Relaxed structures: amorphous Si68Ca25Zn7 oxide

A learned potential made each cell by melting and quenching, and DFT then relaxed it at 0 K.

A cell of the glass, with its volume free (Ca9O62Si25Zn3), relaxed in r2SCAN+rVV10:
99
Lattice="11.3088 0 0 0 11.3088 0 0 0 11.3088" pbc="T T T"
O 4.707 3.199 0.054
O 5.947 9.087 0.141
Ca 7.646 5.97 0.174
O 0.287 7.708 0.271
O 8.077 10.673 0.438
O 8.301 8.077 0.829
Si 4.976 7.99 0.851
O 6.677 1.566 1.025
O 5.65 6.577 1.124
O 1.87 9.733 1.141
Si 1.694 3.35 1.214
Si 7.977 0.655 1.44
O 9.346 1.451 1.473
Zn 9.623 3.303 1.563
Si 1.044 8.402 1.564
O 0.2 3.732 1.657
O 2.68 4.498 1.769
O 8.342 4.616 1.791
O 2.211 1.922 1.906
Ca 4.91 4.646 2.08
O 4.388 8.678 2.216
O 2.069 7.325 2.364
Ca 9.125 9.07 2.6
O 0.039 8.909 2.729
Ca 1.362 11.186 2.791
O 7.743 11.199 2.889
O 4.708 2.616 3.036
Si 3.226 2.113 3.23
Ca 1.14 5.223 3.258
Si 3.326 8.028 3.261
O 3.064 0.714 3.967
Ca 8.436 5.124 3.955
O 4.144 6.835 4.033
O 9.18 7.378 4.018
O 2.36 3.271 4.116
O 5.814 4.866 4.219
O 2.604 9.121 4.174
Si 7.506 11.04 4.512
O 10.693 4.888 4.573
Zn 0.651 9.019 4.738
O 7.722 9.415 4.688
O 0.268 10.938 4.675
Si 5.432 6.244 4.92
O 6.13 0.342 5.01
Ca 5.944 2.71 4.987
O 6.841 7.068 4.97
O 8.823 0.322 5.25
Si 8.212 7.926 5.166
O 8.007 3.411 5.49
Ca 4.019 10.712 5.474
Si 2.108 3.051 5.707
O 1.122 1.842 5.972
Si 0.729 0.263 6.103
Si 11.071 4.64 6.112
O 1.406 4.422 6.207
O 3.633 2.868 6.298
O 5 6.267 6.484
O 0.333 8.272 6.479
O 8.984 7.797 6.606
O 4.194 8.805 6.617
O 2.038 10.839 6.635
Si 9.143 0.233 6.849
O 10.342 3.352 6.751
Si 8.746 3.106 6.883
O 10.734 0.136 7.09
O 10.706 5.872 7.071
Si 10.467 7.449 7.239
Si 5.016 7.662 7.352
O 8.527 1.59 7.462
O 8.379 10.249 7.46
O 5.771 3.392 7.646
Si 4.363 2.606 7.729
O 6.529 8.205 7.653
Ca 2.217 9.024 7.744
O 4.534 0.999 7.822
O 8.222 4.051 8.101
Si 7.273 9.475 8.342
O 4.207 7.266 8.707
O 6.167 10.573 8.72
O 3.493 3.148 8.939
Si 6.817 3.915 8.882
O 10.558 7.646 8.892
Si 4.788 11.277 9.086
O 3.565 10.279 9.258
O 1.751 7.042 9.485
O 6.486 5.193 9.729
O 7.954 8.965 9.713
O 0.94 9.479 9.683
O 6.825 2.586 9.886
Si 3.302 6.817 9.944
Si 0.454 7.986 9.942
Si 3.429 3.72 10.435
O 3.513 5.314 10.418
O 4.952 0.803 10.469
Zn 2.509 9.967 10.73
O 1.995 3.166 10.937
Si 5.842 2.029 11.032
O 3.641 7.845 11.169
Si 7.573 9.2 11.265

A cell of the glass, with its volume free (Ca10O64Si26Zn2), relaxed in r2SCAN+rVV10:
102
Lattice="11.3368 0 0 0 11.3368 0 0 0 11.3368" pbc="T T T"
O 9.44 10.31 0.044
O 10.824 2.541 0.16
O 0.431 9.24 0.226
O 6.758 5.288 0.626
O 4.907 8.846 0.601
Ca 4.256 1.823 0.765
O 1.35 0.713 0.912
O 9.968 4.984 1.143
Si 10.497 9.717 1.122
O 7.489 0.296 1.201
Zn 10.487 2.918 2.04
O 9.923 8.503 2.029
Si 6.524 5.694 2.139
Si 5.334 8.655 2.169
O 10.819 10.871 2.243
O 5.611 7.015 2.282
Si 0.849 0.474 2.4
Si 9.406 5.284 2.624
O 6.667 9.539 2.568
O 5.441 0.503 2.699
Si 6.954 11.16 2.66
O 7.954 6.015 2.786
O 5.757 4.465 2.891
O 3.285 1.976 2.995
O 0.357 1.839 3.111
O 1.914 10.856 3.15
O 9.306 3.805 3.304
O 4.217 8.868 3.271
O 10.357 6.348 3.46
Si 10.21 7.956 3.538
Ca 3.584 6.67 3.748
O 7.892 0.368 3.826
Si 4.451 1.233 3.766
O 0.172 8.719 4.174
Si 5.049 3.99 4.31
O 3.549 4.457 4.343
O 5.406 2.387 4.467
O 9.058 8.509 4.557
Ca 7.834 2.644 4.673
Ca 1.852 2.942 4.69
Si 2.294 10.903 4.726
O 3.879 0.107 4.832
Ca 10.045 11.194 4.799
O 1.827 6.798 4.906
Si 1.273 8.192 5.304
O 1.181 0.456 5.432
O 6.055 4.615 5.446
O 5.05 7.086 5.413
Ca 4.981 9.339 5.439
O 2.424 9.4 5.368
O 9.786 1.915 5.461
O 7.721 6.594 5.806
Si 8.214 8.173 5.921
Si 6.152 6.141 6.018
O 7.054 9.195 6.159
O 2.946 2.323 6.569
O 11.122 3.907 6.665
Si 9.811 2.818 6.781
O 0.556 8.247 6.763
O 8.406 3.631 6.875
O 10.33 10.442 7.003
O 9.302 7.98 7.198
O 5.585 1.739 7.405
Si 10.628 8.942 7.463
Ca 1.123 1.171 7.566
Si 4.033 1.846 7.663
O 6.164 6.08 7.664
O 1.386 5.767 7.887
Ca 8.536 5.594 7.994
O 10.047 1.947 8.096
Si 0.334 4.536 8.079
O 3.357 0.362 8.171
O 3.764 6.794 8.571
Ca 7.278 2.25 8.685
O 1.228 3.325 8.725
O 3.796 2.844 8.993
O 10.463 4.978 9.041
Si 5.268 6.36 8.998
Ca 10.008 0.027 9.137
Si 2.309 6.32 9.107
O 10.955 9.02 9.083
O 4.688 9.652 9.336
O 2.099 9.886 9.499
Si 3.488 10.768 9.534
Si 2.534 3.507 9.695
O 0.639 0.83 9.757
O 5.371 4.995 9.817
O 8.049 0.609 9.933
O 7.925 4.247 9.876
O 5.992 7.514 9.855
O 1.537 7.418 9.986
O 2.608 5.066 10.099
Si 0.954 8.922 10.054
Si 5.613 8.97 10.475
Zn 9.79 4.178 10.722
Si 6.516 4.26 10.74
O 7.025 9.679 10.736
O 3.802 0.23 10.836
Si 0.838 1.693 11.068
O 2.154 2.726 11.061
O 6.021 2.805 11.089
Si 7.919 10.948 11.151

A cell of the glass, with its volume free (Ca9O62Si25Zn3), relaxed in r2SCAN+rVV10:
99
Lattice="11.1461 0 0 0 11.1461 0 0 0 11.1461" pbc="T T T"
Si 7.284 2.61 0.134
Si 1.675 4.495 0.225
O 3.246 4.925 0.186
O 0.153 0.828 0.267
Ca 3.966 2.51 0.434
Ca 3.569 7.224 0.491
O 6.073 1.662 0.61
Ca 9.352 10.925 0.605
O 8.769 2.144 0.667
O 7.077 4.137 0.737
Ca 7 7.031 0.769
Ca 1.616 10.136 0.762
O 1.682 2.989 0.85
O 1.456 7.834 0.896
O 3.835 9.48 0.965
O 0.648 5.371 1.106
O 8.687 8.651 1.153
Si 0.832 1.691 1.418
Si 0.732 6.808 1.887
O 6.15 10.278 1.856
O 5.209 7.66 2.097
Si 4.924 9.278 2.16
O 10.79 9.887 2.177
O 1.857 0.795 2.273
Si 9.184 2.189 2.285
Si 7.34 4.455 2.34
Si 9.71 8.693 2.429
O 10.799 2.209 2.472
O 10.443 7.237 2.483
O 7.437 5.995 2.607
O 8.56 0.823 2.814
O 8.588 3.569 2.853
O 5.95 3.954 3.085
Zn 6.683 0.385 3.236
O 1.688 6.542 3.185
O 4.422 9.661 3.668
O 9.005 9.052 3.869
Ca 5.674 6.441 4.037
Ca 0.561 11.14 3.962
O 5.591 1.676 4.422
Si 5.884 3.234 4.556
Si 2.063 6.601 4.739
O 3.446 7.506 4.804
Si 3.459 9.17 4.857
O 2.04 9.834 4.893
O 7.089 10.659 4.958
Si 8.508 9.951 5.121
O 2.433 5.119 5.215
O 7.312 3.62 5.275
O 4.787 4.166 5.32
O 7.12 7.032 5.406
O 9.683 11.13 5.413
O 0.931 7.246 5.709
O 0.351 1.622 6.154
Si 3.43 4.311 6.22
O 4.349 9.484 6.249
O 2.785 2.788 6.338
Ca 5.582 0.383 6.369
O 8.427 9.098 6.5
Si 10.013 1.05 6.608
Si 7.737 7.627 6.708
O 8.954 2.258 6.804
Si 7.681 3.286 6.81
Si 1.374 2.523 7.089
O 6.328 2.491 7.293
O 0.649 3.943 7.337
Si 0.97 7.725 7.257
O 8.942 6.799 7.466
O 3.629 5.065 7.592
O 2.453 8.268 7.628
O 11.094 8.932 7.577
Si 3.577 9.395 7.695
O 7.755 4.556 7.795
O 6.533 7.738 7.83
O 3.116 10.931 7.896
O 10.195 0.257 7.995
O 0.726 6.47 8.231
O 1.613 1.786 8.506
Si 0.383 4.938 8.582
Si 8.664 5.662 8.595
Si 10.83 10.082 8.692
O 5.705 0.593 8.777
Si 5.979 2.16 8.885
O 4.542 9.015 8.939
O 9.99 4.844 9
Si 2.274 0.456 9.145
Si 5.798 7.963 9.223
Zn 4.342 4.974 9.335
O 1.127 10.438 9.396
O 4.826 3.101 9.528
O 7.383 2.541 9.668
O 1.248 4.43 9.825
O 8.137 6.418 9.927
O 9.849 9.645 9.875
O 5.15 6.667 9.979
Zn 8.682 8.257 10.2
O 6.7 8.786 10.295
O 3.127 0.637 10.479
Ca 5.33 10.713 10.761

A cell of the glass, with its volume free (Ca9O62Si25Zn3), relaxed in r2SCAN+rVV10:
99
Lattice="11.1517 0 0 0 11.1517 0 0 0 11.1517" pbc="T T T"
O 9.208 2.807 0.5
O 1.505 5.666 0.483
O 4.093 6.178 0.484
Ca 10.585 6.904 0.626
Si 5.207 7.402 0.657
O 9.299 10.405 0.681
O 6.69 6.688 0.796
Si 10.769 9.979 1.052
O 6.338 0.746 1.319
O 0.627 0.005 1.434
O 2.744 1.489 1.419
Si 2.906 5.615 1.488
O 0.391 2.614 1.627
Zn 8.092 0.117 1.922
Si 9.927 2.714 1.943
O 5.008 8.336 1.925
Si 1.268 1.327 2.089
O 3.191 4.254 2.196
O 11.029 8.809 2.225
Ca 4.405 10.43 2.363
O 2.548 6.808 2.546
O 9.415 1.426 2.725
O 9.79 4.127 2.77
O 2.342 9.742 3.201
O 7.646 9.91 3.255
Si 0.858 9.147 3.568
O 1.462 1.394 3.681
O 0.881 5.165 3.659
Ca 6.068 7.942 3.913
Si 1.843 6.451 3.969
Ca 2.518 3.454 4.227
Si 10.586 4.506 4.154
O 0.974 7.73 4.37
O 5.478 10.351 4.546
O 0.202 10.229 4.556
Si 7.092 10.571 4.611
Zn 2.091 11.016 4.742
O 7.61 0.95 4.821
Ca 10.302 1.008 4.783
O 9.833 5.737 4.86
O 10.951 3.264 5.09
O 2.898 5.919 5.088
O 4.379 8.032 5.435
O 7.263 7.073 5.564
O 3.483 2.541 5.881
O 7.678 9.711 5.886
O 7.944 3.379 6.031
Si 7.835 1.816 6.212
Si 3.785 6.783 6.244
O 3.163 11.064 6.249
O 9.68 7.937 6.282
Zn 4.622 9.765 6.334
Si 10.04 6.349 6.36
Si 8.057 8.201 6.353
O 0.484 6.092 6.748
O 9.259 1.278 6.825
Si 3.212 1.408 6.938
O 4.766 5.831 7.032
Ca 7.013 5.127 7.141
O 6.692 1.285 7.243
Ca 10.105 3.376 7.33
O 2.68 7.36 7.352
O 9.259 5.528 7.465
O 1.698 1.576 7.605
O 7.708 8.104 7.945
Si 1.363 6.694 7.953
O 4.264 1.35 8.191
O 5.019 9.637 8.162
Si 5.745 1.997 8.362
O 5.701 3.562 8.368
O 0.977 10.372 8.676
O 0.46 7.729 8.827
Si 1.093 0.855 8.936
O 1.848 5.493 8.999
O 9.638 9.593 8.997
Ca 8.763 0.874 9.106
O 8.709 3.26 9.133
Ca 4.566 5.235 9.168
O 10.857 1.505 9.298
Si 8.257 8.757 9.288
Si 0.062 9.23 9.292
O 6.703 5.854 9.435
O 6.519 1.345 9.723
Si 5.458 9.568 9.651
O 7.125 9.774 9.827
O 2.203 0.954 10.13
O 10.938 4.357 10.187
Si 1.347 4.673 10.33
Si 9.358 3.856 10.427
O 8.617 7.601 10.393
O 5.093 8.133 10.361
O 2.423 3.5 10.526
Si 7.593 6.28 10.64
O 4.869 10.684 10.728
O 0.185 9.058 10.927
Si 5.657 0.952 11.048
Si 2.957 2.032 11.038
O 4.551 2.154 10.984
O 8.8 5.269 11.112

A cell of the glass, with its volume free (Ca10O64Si26Zn2), relaxed in r2SCAN+rVV10:
102
Lattice="11.1994 0 0 0 11.1994 0 0 0 11.1994" pbc="T T T"
O 9.37 0.597 0.071
O 5.266 2.216 0.081
O 8.39 5.144 0.136
Si 2.518 5.036 0.201
O 1.487 9.11 0.215
O 4.047 4.801 0.399
O 1.935 6.593 0.445
Ca 8.136 9.891 0.615
O 6.051 9.211 0.818
Si 2.047 10.543 0.834
Si 9.476 1.921 0.938
Ca 10.779 7.601 0.959
O 1.663 4.083 1.245
O 3.606 10.362 1.164
O 8.009 2.269 1.514
Si 4.696 9.21 1.605
O 3.814 7.794 1.755
O 6.273 4.271 1.896
Ca 4.297 3.062 1.989
Zn 8.905 5.473 2.091
O 1.152 10.958 2.111
O 10.561 1.807 2.164
O 10.896 5.669 2.162
O 8.774 7.412 2.45
Si 1.028 4.874 2.534
Si 7.315 3.299 2.586
O 9.837 10.527 2.796
Si 11.099 0.428 2.863
O 2.293 5.827 2.969
Si 2.854 7.337 2.996
O 1.601 8.325 3.211
O 4.936 9.478 3.215
O 8.543 4.03 3.342
O 6.389 2.351 3.579
O 7.784 9.511 3.73
O 3.181 2.87 3.831
O 6.448 7.283 3.825
Si 7.974 7.871 3.77
O 0.756 3.985 3.885
Si 5.222 8.274 4.223
Si 8.938 10.563 4.19
O 3.879 7.324 4.33
O 11.178 0.72 4.412
O 8.304 0.847 4.478
Ca 10.057 2.823 4.687
O 5.805 0.086 4.849
Si 6.756 1.369 4.801
Si 2.119 3.422 4.849
Zn 1.201 8.99 4.883
O 8.652 7.571 5.224
O 9.623 9.986 5.556
O 2.489 4.794 5.686
O 5.494 8.837 5.709
Ca 0.341 5.701 5.759
O 11.151 7.886 5.869
O 1.369 2.512 5.956
O 9.692 4.6 6.128
O 6.634 2.042 6.232
Ca 4.409 5.757 6.221
Si 9.672 8.433 6.179
Si 5.537 10.401 6.163
O 1.713 10.116 6.254
Ca 0.201 0.613 6.661
O 4.15 10.827 6.851
O 4.695 3.716 7.004
O 9.481 2.229 7.095
Si 6.129 3.132 7.332
Si 9.004 3.781 7.313
O 7.387 4.163 7.321
Si 2.873 9.94 7.337
O 6.715 10.59 7.251
O 3.37 8.411 7.565
O 9.272 8.397 7.749
Ca 2.392 3.496 7.78
O 0.65 5.195 7.827
O 4.688 6.296 8.371
O 10.391 10.63 8.526
O 1.069 1.692 8.692
Si 4.411 7.805 8.715
O 5.73 8.74 8.783
Si 6.489 10.152 8.81
O 2.404 10.555 8.76
O 6.112 2.514 8.863
O 9.3 4.026 8.941
Si 9.497 9.415 9.06
Ca 10.02 1.495 9.253
O 3.595 1.69 9.26
Si 0.809 5.777 9.261
Si 2.2 0.83 9.419
O 1.232 7.365 9.365
O 7.959 10.026 9.448
O 5.65 0.05 9.647
Si 5.152 1.587 9.838
O 2.014 4.788 9.865
O 3.67 8.088 10.161
O 10.772 5.644 10.348
Si 9.579 4.531 10.453
O 9.785 8.722 10.499
Si 2.164 7.855 10.61
Ca 6.11 4.461 10.877
O 1.866 0.555 10.984
O 10.063 3.119 11.163

A cell of the glass, with its volume free (Ca9O62Si25Zn3), relaxed in r2SCAN+rVV10:
99
Lattice="11.2299 0 0 0 11.2299 0 0 0 11.2299" pbc="T T T"
O 6.361 1.532 0.13
Ca 9.724 1.716 0.399
O 0.493 3.25 0.367
O 5.007 5.497 0.368
Si 5.743 7.003 0.547
O 2.761 10.323 0.566
O 7.297 6.836 0.804
O 2.798 4.323 0.866
Ca 7.582 4.44 1.112
O 0.58 5.798 1.22
O 4.053 1.093 1.337
Si 1.197 4.327 1.33
O 0.313 0.314 1.442
O 11.056 8.373 1.383
Si 5.534 1.748 1.52
Si 4.261 4.618 1.544
O 8.59 11.168 1.548
O 5.307 3.355 1.613
O 4.873 7.635 1.753
Ca 8.581 8.856 1.784
O 8.314 2.492 2.025
Si 0.147 7.06 2.242
Zn 3.158 10.778 2.481
Si 7.964 1.007 2.582
O 6.283 1.04 2.725
O 9.833 6.656 2.815
O 6.699 9.239 2.845
O 1.15 3.835 2.881
Si 0.47 0.463 3.012
O 4.143 5.181 3.021
Si 5.295 8.569 3.024
O 7.64 5.248 3.232
O 3.931 9.364 3.423
O 10.852 1.773 3.514
O 1.196 7.031 3.476
O 2.011 0.65 3.613
Si 9.104 5.576 3.769
O 10.022 4.259 3.929
Zn 5.859 5.492 3.905
O 11.119 10.4 3.857
Si 0.033 3.241 3.989
O 8.427 0.661 4.089
O 5.463 7.433 4.314
Ca 2.392 5.027 4.533
Ca 2.319 8.469 4.836
O 9.84 8.583 5.093
O 0.895 3.27 5.346
O 8.955 6.116 5.328
Si 10.647 9.97 5.337
Zn 2.34 1.715 5.408
O 3.762 3.043 5.427
O 6.01 4.58 5.545
Si 8.664 0.943 5.64
Si 5.848 7.984 5.815
O 2.981 6.636 5.897
O 5.131 9.424 5.877
Si 8.93 7.614 5.983
O 7.426 8.158 5.972
O 9.186 2.374 6.094
O 9.768 11.054 6.135
O 0.722 9.591 6.231
Si 4.888 3.739 6.337
O 7.245 0.603 6.368
Ca 8.075 4.213 6.668
O 1.531 0.774 6.888
O 5.316 7.03 6.988
O 4.757 0.459 7.166
O 5.898 2.781 7.242
O 2.982 9.761 7.207
Si 4.543 10.089 7.229
Si 3.812 6.388 7.257
Si 6.18 1.196 7.388
O 4.137 4.73 7.427
Ca 11.148 2.463 7.489
O 9.425 7.489 7.501
Si 1.495 10.476 7.464
O 9.838 4.133 8.151
O 5.449 9.48 8.417
O 3.152 6.756 8.634
O 7.811 5.593 8.656
Si 8.636 7.025 8.847
O 6.756 0.954 8.882
O 0.959 10.204 8.91
O 1.535 3.499 9.108
O 7.733 8.282 9.274
Si 9.193 4.786 9.443
Ca 3.151 4.888 9.632
O 10.978 1.602 9.727
Si 6.282 8.889 9.654
O 9.725 6.343 9.861
O 4.459 0.331 10.063
Si 6.072 0.416 10.23
Si 1.009 2.453 10.192
O 5.389 7.798 10.409
O 6.631 10.171 10.614
O 2.272 1.549 10.687
O 8.858 3.85 10.674
Ca 0.662 9.88 11.099
Si 3.305 0.464 11.192
